Relaxed structures from a DFT study of an O vacancy holding one H in amorphous In-Ga-Zn oxide (In:Ga:Zn = 2:1:1)

They can include metastable forms and reference structures, such as a clean host or a free molecule. Learned potentials proposed many of the starting structures, and made any amorphous part.

A periodic cell (Ga18HIn36O98Zn18, charge -1), relaxed in r2SCAN:
171
Lattice="12.999 0 0 0 12.999 0 0 0 12.999" pbc="T T T"
O 4.528 7.499 0.058
In 6.7 0.492 0.222
H 2.561 1.384 0.27
O 9.709 9.471 0.32
Zn 0.689 1.493 0.442
O 0.656 10.288 0.431
O 7.939 11.731 0.36
In 2.432 11.715 0.58
In 0.542 4.715 0.737
O 3.542 9.963 0.704
In 3.652 2.672 0.824
In 10.608 1.29 0.935
In 6.612 3.71 0.929
O 10.869 12.243 0.887
O 8.327 4.918 1.033
O 4.659 4.437 1.167
In 0.1 8.209 1.151
O 5.492 1.729 1.364
O 12.365 2.862 1.418
O 12.394 6.235 1.541
Zn 5.312 10.697 1.536
O 0.855 12.913 1.636
O 8.46 0.925 1.717
Ga 7.981 6.69 1.694
Zn 3.672 8.229 1.713
In 12.427 11.293 1.87
O 1.89 7.71 2.063
Ga 8.263 12.055 2.176
O 9.742 6.924 2.252
O 7.62 8.732 2.268
In 9.779 9.06 2.39
O 3.604 12.153 2.424
O 11.891 9.285 2.461
O 1.699 4.698 2.685
O 6.453 11.955 2.66
Zn 4.893 0.651 2.908
O 3.067 2.057 2.866
O 7.175 3.621 2.971
O 6.6 6.455 2.952
O 4.88 9.23 2.962
Zn 2.018 0.403 3.109
O 10.862 1.295 3.065
O 9.502 11.121 3.134
Ga 11.96 2.786 3.229
In 11.319 6.148 3.337
Ga 1.768 6.457 3.383
In 8.1 1.904 3.554
Ga 6.317 8.256 3.596
Ga 2.084 3.287 3.841
Zn 3.8 10.714 3.843
O 11.005 4.193 3.864
O 12.559 11.39 4.027
Ga 6.952 5.022 4.1
O 0.465 2.423 4.201
O 0.151 6.686 4.231
O 6.102 1.28 4.338
In 10.766 12.674 4.394
O 3.189 6.79 4.48
O 9.945 8.722 4.533
O 8.592 0.088 4.663
Zn 11.658 9.7 4.793
O 2.006 12.943 4.929
O 2.563 9.746 4.965
In 6.6 12.258 5.024
Zn 8.976 10.36 5.053
O 9.038 2.724 5.214
O 8.249 5.718 5.25
O 4.618 11.865 5.189
O 5.646 4.531 5.312
O 7.128 10.217 5.277
O 2.861 3.645 5.442
O 5.894 7.862 5.402
Zn 3.857 5.286 5.46
In 1.14 11.156 5.546
Zn 5.495 2.606 5.635
O 10.947 6.314 5.717
Zn 9.284 7.376 5.753
In 10.124 4.337 5.895
O 10.494 11.144 5.879
Zn 12.991 1.872 6.002
Ga 12.673 6.999 5.972
In 3.66 8.236 6.011
O 11.604 0.551 6.105
Ga 3.451 12.952 6.089
O 12.705 8.814 6.157
In 8.547 1.24 6.522
Zn 6.786 6.373 6.514
O 4.275 1.435 6.821
Ga 6.673 9.277 6.817
O 11.791 3.307 6.985
O 6.879 2.385 7.129
O 7.082 12.742 7.101
Zn 2.707 2.745 7.181
O 0.677 6.105 7.191
O 3.786 6.333 7.163
O 8.043 7.957 7.203
O 1.327 1.474 7.264
O 0.036 11.361 7.342
O 2.687 11.788 7.312
Ga 11.263 12.127 7.357
O 4.982 9.027 7.63
O 9.055 4.372 7.724
Zn 0.485 9.466 7.817
O 2.326 8.787 7.857
O 9.774 0.491 7.979
O 6.384 5.384 8.085
Ga 7.31 3.808 8.171
Zn 11.286 1.894 8.3
In 12.892 4.571 8.317
In 5.712 0.911 8.436
O 7.304 10.242 8.384
In 2.219 6.779 8.524
O 2.555 4.109 8.612
O 10.299 10.941 8.59
In 1.273 12.887 8.585
In 4.504 4.86 8.7
In 3.586 10.421 8.67
In 8.428 11.989 8.714
O 12.193 0.239 9.069
O 11.195 5.516 9.123
O 5.293 2.917 9.192
In 8.359 8.696 9.303
O 4.736 12.169 9.369
Ga 9.656 4.492 9.488
Zn 5.169 7.886 9.462
O 12.803 9.074 9.557
O 0.224 3.11 9.687
Ga 11.184 9.883 9.75
O 7.302 0.328 9.896
O 10.458 2.782 9.879
O 7.908 3.523 9.897
O 2.422 1.073 9.983
O 0.823 6.304 10.008
O 3.917 6.446 10.001
O 1.917 11.247 9.961
O 10.232 8.355 10.113
O 6.939 7.489 10.171
O 4.715 9.606 10.378
In 2.184 3.061 10.495
In 11.705 6.842 10.605
In 8.714 1.816 10.835
In 6.182 11.235 10.771
Ga 11.638 12.909 10.776
O 8.167 10.344 10.936
Zn 5.884 3.213 10.987
O 9.208 5.61 11.02
O 9.813 0.022 11.1
In 3.319 12.631 11.114
O 11.725 11.044 11.162
In 0.777 9.984 11.283
In 12.02 3.032 11.372
Ga 7.468 6.217 11.389
O 2.42 8.641 11.384
Ga 1.538 7.051 11.546
O 3.881 3.479 11.678
O 6.199 4.993 11.839
O 5.274 12.673 12.014
O 12.285 1.013 12.087
O 11.821 5.074 12.073
O 12.88 7.907 12.059
Ga 4.171 9.075 12.141
O 7.139 2.307 12.265
In 9.766 11.286 12.324
O 1.01 3.153 12.366
In 4.195 5.563 12.407
O 10.054 2.741 12.551
O 2.078 5.784 12.697
O 5.843 10.039 12.704
In 9.954 4.849 12.888
O 7.747 7.224 12.918
In 7.682 9.264 12.916

A periodic cell (Ga18HIn36O98Zn18, charge -1), relaxed in HSE06:
171
Lattice="12.999 0 0 0 12.999 0 0 0 12.999" pbc="T T T"
O 4.499 7.484 0.046
In 6.703 0.502 0.191
H 2.609 1.361 0.215
O 9.677 9.508 0.337
O 0.66 10.292 0.403
O 7.941 11.78 0.357
Zn 0.67 1.48 0.451
In 2.433 11.698 0.56
In 0.546 4.714 0.74
O 3.54 9.955 0.687
In 3.672 2.633 0.829
O 10.891 12.262 0.881
In 10.596 1.293 0.971
In 6.627 3.691 0.957
O 8.319 4.927 1.006
In 0.091 8.207 1.128
O 4.68 4.395 1.155
O 5.507 1.699 1.371
O 12.342 2.848 1.43
O 12.406 6.232 1.534
Zn 5.308 10.672 1.527
O 0.876 12.887 1.627
Ga 7.995 6.694 1.688
Zn 3.645 8.228 1.698
O 8.467 0.935 1.751
In 12.433 11.287 1.857
O 1.863 7.723 2.067
Ga 8.251 12.071 2.177
O 9.739 6.937 2.28
O 7.621 8.718 2.279
In 9.779 9.068 2.396
O 11.876 9.298 2.383
O 3.614 12.128 2.404
O 1.675 4.724 2.69
O 6.449 11.944 2.659
O 3.001 2.089 2.822
Zn 4.991 0.545 2.89
O 6.605 6.437 2.934
O 7.223 3.619 2.973
O 4.874 9.214 2.951
Zn 2.075 0.389 3.084
O 10.873 1.282 3.086
O 9.49 11.133 3.126
Ga 11.944 2.789 3.24
In 11.32 6.126 3.31
Ga 1.737 6.477 3.389
In 8.112 1.897 3.582
Ga 6.301 8.225 3.576
Ga 2.054 3.302 3.832
O 10.984 4.197 3.864
Zn 3.819 10.704 3.854
O 12.546 11.362 4.027
Ga 6.949 5.017 4.094
O 0.435 2.472 4.231
O 0.115 6.69 4.233
O 6.132 1.275 4.34
In 10.773 12.67 4.408
O 3.153 6.803 4.492
O 9.942 8.741 4.537
O 8.599 0.082 4.694
Zn 11.632 9.717 4.884
O 2.015 12.946 4.916
O 2.578 9.769 4.999
Zn 8.966 10.381 5.024
O 4.623 11.925 5.145
In 6.61 12.276 5.08
O 9.065 2.707 5.226
O 8.235 5.718 5.248
O 5.632 4.522 5.279
O 7.128 10.256 5.321
O 2.854 3.643 5.424
Zn 3.846 5.288 5.444
O 5.895 7.871 5.387
In 1.144 11.179 5.526
Zn 5.504 2.601 5.633
O 10.93 6.296 5.736
Zn 9.283 7.374 5.742
In 10.108 4.336 5.906
O 10.485 11.153 5.892
Zn 12.983 1.882 6.02
Ga 12.65 6.974 5.98
In 3.66 8.234 6.02
O 11.614 0.539 6.109
Ga 3.448 12.964 6.088
O 12.687 8.78 6.192
In 8.553 1.244 6.537
Zn 6.795 6.38 6.517
O 4.287 1.432 6.827
Ga 6.683 9.287 6.829
O 11.774 3.307 7.011
O 6.892 2.382 7.122
O 7.088 12.754 7.129
Zn 2.707 2.75 7.169
O 0.663 6.078 7.193
O 3.776 6.333 7.151
O 8.04 7.965 7.204
O 1.337 1.466 7.261
O 0.052 11.358 7.316
O 2.705 11.802 7.316
Ga 11.279 12.127 7.364
O 4.987 9.046 7.62
O 9.039 4.361 7.729
Zn 0.501 9.468 7.819
O 2.341 8.781 7.865
O 9.775 0.494 7.98
O 6.374 5.37 8.072
Ga 7.288 3.791 8.195
Zn 11.271 1.885 8.315
In 12.852 4.581 8.33
In 5.724 0.915 8.445
O 7.334 10.246 8.394
In 2.214 6.771 8.504
O 2.599 4.082 8.625
O 10.309 10.96 8.603
In 1.287 12.892 8.584
In 4.506 4.872 8.705
In 3.589 10.431 8.667
In 8.437 11.997 8.726
O 12.206 0.228 9.067
O 11.177 5.527 9.139
O 5.35 2.935 9.182
In 8.365 8.697 9.304
O 4.752 12.169 9.371
Ga 9.647 4.486 9.484
Zn 5.166 7.895 9.458
O 12.809 9.116 9.565
O 0.245 3.161 9.713
Ga 11.183 9.893 9.763
O 7.321 0.342 9.892
O 10.473 2.792 9.898
O 7.931 3.505 9.904
O 1.925 11.254 9.948
O 2.422 1.069 9.996
O 0.813 6.331 9.988
O 3.9 6.464 9.963
O 10.238 8.357 10.098
O 6.945 7.501 10.16
O 4.707 9.611 10.379
In 2.192 3.054 10.504
In 11.698 6.834 10.618
In 8.725 1.81 10.837
In 6.176 11.22 10.775
Ga 11.64 12.904 10.774
O 8.154 10.349 10.949
Zn 5.886 3.23 10.998
O 9.181 5.606 11.011
O 9.817 0.022 11.095
In 3.325 12.629 11.112
O 11.711 11.048 11.174
In 0.789 9.994 11.27
In 12.037 3.025 11.381
Ga 7.453 6.234 11.389
O 2.408 8.643 11.386
Ga 1.537 7.05 11.528
O 3.881 3.482 11.673
O 6.176 5.019 11.815
O 5.287 12.669 11.998
O 12.304 1.017 12.058
O 11.788 5.053 12.075
O 12.875 7.886 12.051
Ga 4.161 9.065 12.134
O 7.147 2.32 12.278
In 9.761 11.31 12.339
O 1.012 3.149 12.394
In 4.188 5.541 12.433
O 10.049 2.703 12.558
O 2.072 5.779 12.676
O 5.849 10.023 12.703
In 9.914 4.793 12.836
O 7.746 7.234 12.916
In 7.684 9.263 12.906

A periodic cell (Ga18In36O99Zn18), relaxed in r2SCAN:
171
Lattice="12.999 0 0 0 12.999 0 0 0 12.999" pbc="T T T"
O 4.457 7.516 0.048
In 6.613 0.474 0.237
Zn 0.832 1.109 0.15
In 10.165 4.704 0.235
O 9.68 9.5 0.353
O 0.646 10.39 0.437
O 7.919 11.793 0.351
In 3.462 2.573 0.629
O 3.452 10.048 0.562
In 0.547 4.711 0.77
O 10.828 12.3 0.804
In 10.505 1.329 0.949
In 6.503 3.712 0.904
O 8.326 4.841 1.042
In 2.381 11.707 1.006
O 4.521 4.358 1.096
In 0.064 8.223 1.121
O 5.329 1.692 1.296
O 11.774 3.335 1.389
O 12.353 6.257 1.53
Zn 5.324 10.762 1.563
O 8.438 0.977 1.74
Ga 7.986 6.605 1.71
Zn 3.641 8.304 1.671
O 0.724 12.902 1.747
In 12.277 11.292 1.87
O 1.866 7.751 2.018
Ga 8.313 12.083 2.165
O 9.737 6.875 2.268
O 7.623 8.736 2.302
In 9.758 9.033 2.404
O 11.865 9.284 2.428
O 3.835 12.03 2.48
O 2.892 2.001 2.698
O 1.631 4.791 2.718
O 6.567 11.897 2.727
Zn 4.643 0.799 2.915
O 6.574 6.441 2.934
O 4.861 9.233 2.916
O 11.001 1.265 3.007
O 7.019 3.633 2.967
O 9.592 11.161 3.105
Ga 11.858 2.885 3.194
Zn 1.453 0.705 3.327
In 11.338 6.192 3.378
Ga 1.745 6.556 3.396
In 7.947 1.927 3.555
Ga 6.288 8.242 3.566
Ga 2.116 3.35 3.738
Zn 3.86 10.698 3.947
O 12.548 11.395 4.032
O 0.461 2.396 4.053
O 11.103 4.27 4.056
Ga 6.912 5.039 4.119
O 0.133 6.816 4.245
O 5.958 1.271 4.312
In 10.751 12.714 4.387
O 3.189 6.819 4.464
O 9.955 8.743 4.534
O 8.571 0.138 4.608
Zn 11.639 9.738 4.832
O 2.126 12.845 4.853
O 2.557 9.719 4.974
Zn 8.982 10.39 5.026
In 6.585 12.254 4.953
O 9.037 2.767 5.141
O 8.231 5.75 5.248
O 2.913 3.591 5.345
O 5.615 4.559 5.341
O 7.16 10.237 5.32
Zn 3.816 5.3 5.433
O 5.879 7.881 5.374
O 4.676 11.71 5.4
In 1.138 11.138 5.52
Zn 5.447 2.633 5.625
O 10.929 6.378 5.781
Zn 9.27 7.423 5.781
In 10.079 4.394 5.949
O 10.481 11.193 5.878
Zn 12.926 2.009 5.972
Ga 12.657 7.046 6.008
In 3.702 8.249 6.012
O 11.6 0.618 6.069
Ga 3.486 12.9 6.113
O 12.704 8.867 6.183
In 8.559 1.28 6.468
Zn 6.773 6.428 6.51
O 4.269 1.423 6.814
Ga 6.69 9.345 6.863
O 11.827 3.372 7.039
O 7.13 12.761 7.049
O 6.892 2.421 7.078
Zn 2.699 2.724 7.127
O 3.744 6.353 7.138
O 1.295 1.483 7.151
O 0.693 6.126 7.175
O 8.039 8.008 7.228
O 0.045 11.427 7.316
Ga 11.27 12.167 7.334
O 2.667 11.798 7.367
O 5.021 9.007 7.657
O 9.024 4.359 7.755
Zn 0.518 9.528 7.802
O 9.789 0.511 7.919
O 2.357 8.85 7.871
O 6.376 5.436 8.074
Zn 11.233 1.911 8.232
Ga 7.253 3.824 8.199
In 5.769 0.927 8.356
In 12.92 4.649 8.403
O 2.543 4.101 8.535
In 2.209 6.854 8.525
O 7.3 10.279 8.474
In 1.266 12.938 8.546
In 4.481 4.892 8.623
O 10.329 10.983 8.6
In 3.634 10.429 8.678
In 8.452 12.033 8.682
O 12.209 0.3 9.054
O 5.371 2.984 9.122
O 11.168 5.497 9.167
In 8.376 8.692 9.342
O 4.833 12.158 9.29
Ga 9.627 4.496 9.53
Zn 5.246 7.82 9.499
O 12.906 9.255 9.561
Ga 11.23 9.905 9.745
O 7.315 0.392 9.838
O 2.509 1.175 9.77
O 10.421 2.757 9.821
O 0.288 3.258 9.897
O 7.897 3.609 9.945
O 0.758 6.338 9.939
O 3.918 6.428 9.988
O 10.283 8.37 10.082
O 7.019 7.415 10.217
O 2.062 11.403 10.186
In 2.251 3.107 10.436
O 4.741 9.567 10.366
In 6.224 11.147 10.73
Ga 11.594 12.901 10.726
In 8.658 1.823 10.837
In 11.519 6.741 10.762
In 3.508 12.85 10.945
O 9.777 0.008 11.023
Zn 5.907 3.261 10.953
O 8.168 10.282 10.994
O 9.36 5.592 11.176
O 11.714 11.07 11.182
In 11.87 2.998 11.341
O 2.382 8.618 11.341
In 0.817 10.045 11.312
Ga 7.577 6.153 11.472
Ga 1.456 7.046 11.494
O 3.912 3.406 11.601
O 6.203 5 11.894
O 12.3 1.051 12.001
O 12.815 7.896 12.046
O 5.28 12.554 11.964
O 11.92 4.967 12.12
Ga 4.14 9.079 12.103
O 7.059 2.271 12.258
In 9.717 11.286 12.287
In 4.164 5.571 12.4
O 9.962 2.678 12.47
O 2.022 5.708 12.561
O 2.667 0.437 12.811
O 5.819 10.013 12.752
O 1.417 2.951 12.956
O 7.728 7.203 12.979
In 7.649 9.238 12.997

A periodic cell (Ga18HIn36O98Zn18, charge +1), relaxed in r2SCAN:
171
Lattice="12.999 0 0 0 12.999 0 0 0 12.999" pbc="T T T"
O 7.673 7.247 0.043
In 7.543 9.298 0.048
Zn 1.028 0.954 0.082
In 10.354 4.613 0.227
In 6.558 0.513 0.287
O 1.508 2.787 0.315
O 9.606 9.529 0.366
O 7.87 11.817 0.379
O 0.631 10.243 0.511
In 0.569 4.633 0.794
O 8.445 4.849 0.848
In 2.24 11.723 0.817
O 10.875 12.341 0.753
In 3.527 2.801 0.914
In 6.606 3.705 0.935
In 10.493 1.336 1.046
In 0.021 8.16 1.131
O 4.685 4.522 1.226
O 5.314 1.732 1.41
O 11.762 3.282 1.43
O 12.265 6.169 1.503
Zn 5.443 10.791 1.639
Ga 8.063 6.489 1.667
O 8.434 1.025 1.767
Zn 3.736 8.035 1.762
O 0.602 12.893 1.762
In 12.222 11.22 1.886
O 1.885 7.699 1.966
O 3.774 11.815 2.159
Ga 8.274 12.142 2.189
O 7.532 9.068 2.331
O 9.667 6.958 2.389
In 9.678 9.097 2.429
O 11.793 9.206 2.422
O 1.696 4.773 2.701
O 6.505 12.076 2.733
O 4.806 9.204 2.846
O 2.968 1.972 2.884
O 7.301 3.762 2.945
O 6.678 6.508 2.907
Zn 4.737 0.708 3.05
O 10.844 1.367 3.144
O 9.586 11.252 3.102
Zn 1.412 0.73 3.249
Ga 11.833 2.922 3.253
In 11.314 6.249 3.396
Ga 1.761 6.535 3.386
Ga 6.319 8.3 3.529
In 8.136 2.013 3.62
Ga 2.09 3.357 3.798
Zn 3.742 10.741 3.788
O 11.028 4.318 4.041
O 12.438 11.35 4.046
O 0.432 2.435 4.083
Ga 6.977 5.108 4.138
O 0.158 6.774 4.228
O 6.169 1.45 4.361
O 3.234 6.872 4.399
In 10.761 12.746 4.474
O 9.838 8.836 4.578
O 8.596 0.167 4.716
O 4.482 12.32 4.734
O 2.548 9.767 4.862
O 1.829 12.954 4.897
Zn 11.525 9.75 4.961
Zn 8.911 10.524 4.992
In 6.535 12.395 5.011
O 9.007 2.843 5.344
O 5.632 4.597 5.3
O 8.24 5.791 5.33
O 5.9 7.892 5.297
O 7.08 10.393 5.298
O 2.839 3.752 5.381
Zn 3.865 5.389 5.423
In 1.081 11.086 5.454
Zn 5.52 2.694 5.676
O 10.952 6.453 5.761
Zn 9.244 7.462 5.792
In 3.722 8.334 5.925
Ga 3.334 0.073 5.977
Zn 0.016 1.951 6.001
In 10.193 4.438 5.998
Ga 12.713 7.051 6
O 10.423 11.219 5.952
O 12.762 8.877 6.141
O 11.629 0.628 6.172
Zn 6.747 6.541 6.509
In 8.431 1.302 6.556
O 4.259 1.484 6.773
Ga 6.707 9.501 6.864
O 11.926 3.386 7.046
Zn 2.72 2.788 7.054
O 6.973 12.815 7.118
O 1.377 1.491 7.249
O 0.754 6.162 7.175
O 3.855 6.462 7.155
O 7.977 8.102 7.241
O 4.924 9.496 7.223
O 2.739 11.816 7.184
O 6.811 2.504 7.29
O 0.024 11.346 7.273
Ga 11.255 12.146 7.404
O 9.168 4.515 7.82
O 2.369 8.859 7.797
Zn 0.508 9.479 7.835
O 9.718 0.524 7.946
Zn 11.226 1.886 8.143
O 6.428 5.451 8.059
Ga 7.465 3.961 8.152
O 2.576 4.178 8.428
In 0.085 4.625 8.427
In 1.232 12.778 8.401
In 5.657 0.955 8.467
In 4.55 4.87 8.514
In 2.278 6.915 8.538
O 7.288 10.341 8.511
In 3.643 10.447 8.584
O 10.319 10.961 8.669
In 8.456 12.059 8.764
O 12.176 0.228 8.966
O 11.305 5.455 9.196
O 4.895 2.838 9.36
In 8.352 8.739 9.378
O 4.663 12.201 9.404
Ga 9.755 4.497 9.595
O 12.885 9.121 9.586
O 10.481 2.74 9.792
Ga 11.246 9.866 9.797
O 7.259 0.361 9.918
O 0.551 3.268 9.944
O 7.883 3.565 9.925
O 0.858 6.242 9.906
Zn 5.345 7.574 9.95
O 1.924 11.323 9.854
O 2.156 1.065 10.131
O 4.011 6.217 10.077
O 10.255 8.355 10.119
O 4.875 9.452 10.246
In 2.603 3.168 10.298
O 7.178 7.308 10.279
H 1.29 1.092 10.598
In 11.611 6.771 10.71
In 6.165 11.242 10.749
Ga 11.641 12.818 10.684
In 8.702 1.805 10.857
Zn 5.931 3.246 10.977
O 9.813 12.968 10.975
O 2.437 8.386 11.069
O 8.056 10.287 11.06
In 3.31 12.528 11.147
In 12.014 2.92 11.247
O 9.482 5.539 11.214
O 11.753 11.019 11.209
In 0.973 9.947 11.286
Ga 1.498 6.886 11.503
Ga 7.721 6.092 11.59
O 12.646 0.978 11.715
O 3.94 3.411 11.824
O 6.273 4.987 11.92
Ga 4.062 9.115 11.957
O 5.221 12.661 11.994
O 12.083 4.856 12.089
O 12.897 7.796 12.054
O 3.005 10.626 12.212
O 7.108 2.28 12.3
In 9.694 11.299 12.305
O 10.106 2.579 12.426
In 4.236 5.565 12.417
O 2.082 5.604 12.62
O 5.623 10.027 12.842
O 4.352 7.592 12.997

A periodic cell (Ga18HIn36O98Zn18, charge +1), relaxed in HSE06:
171
Lattice="12.999 0 0 0 12.999 0 0 0 12.999" pbc="T T T"
O 7.686 7.258 0.042
Zn 1.022 0.969 0.075
In 7.535 9.298 0.053
In 6.555 0.532 0.271
O 1.499 2.812 0.311
In 10.314 4.514 0.278
O 9.569 9.553 0.366
O 7.873 11.87 0.381
O 0.674 10.246 0.46
In 0.573 4.653 0.798
In 2.277 11.762 0.774
O 10.885 12.325 0.767
In 3.519 2.796 0.892
In 6.587 3.736 0.933
O 8.434 4.864 0.873
In 10.49 1.3 1.075
In 0.049 8.161 1.088
O 4.657 4.516 1.179
O 5.301 1.728 1.386
O 11.74 3.276 1.452
O 12.322 6.185 1.524
Zn 5.435 10.791 1.643
Ga 8.08 6.523 1.674
Zn 3.734 8.027 1.743
O 8.452 1.034 1.802
O 0.63 12.874 1.761
In 12.268 11.219 1.862
O 1.885 7.711 1.978
O 3.764 11.804 2.157
Ga 8.265 12.155 2.197
O 7.553 9.023 2.334
O 11.799 9.228 2.314
O 9.694 6.966 2.385
In 9.704 9.106 2.418
O 1.684 4.787 2.72
O 6.502 12.072 2.738
O 4.808 9.193 2.836
O 2.961 1.992 2.862
O 7.27 3.753 2.935
O 6.68 6.499 2.893
Zn 4.739 0.695 3.033
O 10.919 1.317 3.138
O 9.564 11.246 3.101
Zn 1.418 0.742 3.249
Ga 11.839 2.904 3.266
In 11.329 6.227 3.376
Ga 1.737 6.552 3.397
Ga 6.311 8.284 3.518
In 8.089 2.012 3.625
Ga 2.094 3.365 3.799
Zn 3.745 10.736 3.792
O 11.051 4.312 4.044
O 12.433 11.316 4.043
O 0.442 2.441 4.092
Ga 6.962 5.106 4.125
O 0.131 6.808 4.227
O 6.154 1.439 4.357
O 3.188 6.872 4.444
In 10.764 12.727 4.47
O 9.856 8.837 4.565
O 8.592 0.167 4.704
O 4.499 12.306 4.743
O 2.555 9.78 4.893
O 1.865 12.94 4.88
Zn 11.513 9.761 5.039
Zn 8.908 10.517 4.959
In 6.54 12.396 5.017
O 9.033 2.818 5.307
O 5.625 4.591 5.28
O 8.225 5.788 5.312
O 5.888 7.887 5.281
O 7.085 10.405 5.317
O 2.851 3.729 5.382
Zn 3.857 5.378 5.433
In 1.083 11.106 5.431
Zn 5.522 2.69 5.681
O 10.934 6.426 5.765
Zn 9.242 7.456 5.773
In 3.734 8.335 5.929
Ga 3.353 0.062 5.981
Zn 0.002 1.964 6.018
In 10.178 4.425 5.981
Ga 12.683 7.033 6.001
O 10.406 11.227 5.958
O 11.634 0.614 6.156
O 12.724 8.844 6.2
In 8.461 1.293 6.536
Zn 6.749 6.539 6.507
O 4.276 1.469 6.782
Ga 6.718 9.508 6.871
Zn 2.73 2.773 7.067
O 11.905 3.391 7.072
O 0.734 6.11 7.138
O 6.996 12.82 7.111
O 1.381 1.476 7.235
O 3.881 6.442 7.169
O 7.973 8.105 7.235
O 4.938 9.476 7.236
O 0.039 11.352 7.245
O 2.755 11.821 7.195
O 6.859 2.494 7.254
Ga 11.263 12.149 7.4
O 9.177 4.48 7.806
O 2.391 8.841 7.811
Zn 0.536 9.486 7.84
O 9.728 0.525 7.934
O 6.435 5.428 8.046
Zn 11.229 1.882 8.168
Ga 7.466 3.941 8.154
In 1.236 12.78 8.386
In 5.698 0.962 8.457
O 2.64 4.136 8.457
In 0.003 4.676 8.455
In 2.278 6.868 8.453
O 7.316 10.346 8.505
In 4.58 4.856 8.572
In 3.662 10.455 8.571
O 10.329 10.977 8.679
In 8.462 12.068 8.754
O 12.186 0.216 8.968
O 5.032 2.846 9.335
O 11.266 5.493 9.27
In 8.348 8.752 9.376
O 4.702 12.193 9.398
Ga 9.735 4.477 9.59
O 12.92 9.222 9.607
O 10.483 2.736 9.818
O 0.944 6.196 9.836
Ga 11.255 9.882 9.815
O 1.956 11.365 9.842
O 7.294 0.391 9.892
O 0.492 3.301 9.939
O 7.933 3.587 9.928
Zn 5.355 7.584 9.946
O 2.164 1.104 10.134
O 4.057 6.205 10.114
O 10.239 8.386 10.123
In 2.507 3.222 10.337
O 7.192 7.313 10.27
O 4.858 9.447 10.251
H 1.304 1.082 10.6
Ga 11.628 12.821 10.683
In 6.151 11.221 10.766
In 8.697 1.803 10.86
In 11.382 6.73 10.872
Zn 5.927 3.246 10.998
O 9.809 12.983 10.993
O 8.03 10.295 11.07
In 3.34 12.562 11.118
O 9.465 5.553 11.238
O 2.384 8.4 11.159
O 11.713 11.037 11.23
In 11.994 2.91 11.269
In 1.013 10.009 11.272
Ga 1.424 6.881 11.447
Ga 7.699 6.106 11.597
O 12.643 0.984 11.703
O 3.909 3.418 11.786
O 6.27 4.991 11.936
O 12.809 7.711 12.036
Ga 4.043 9.112 11.957
O 5.244 12.677 11.969
O 12.017 4.819 12.139
O 3.052 10.665 12.18
O 7.116 2.298 12.314
In 9.682 11.316 12.315
In 4.203 5.575 12.382
O 10.093 2.532 12.455
O 2.045 5.613 12.578
O 5.631 10.026 12.847
O 4.362 7.59 12.984
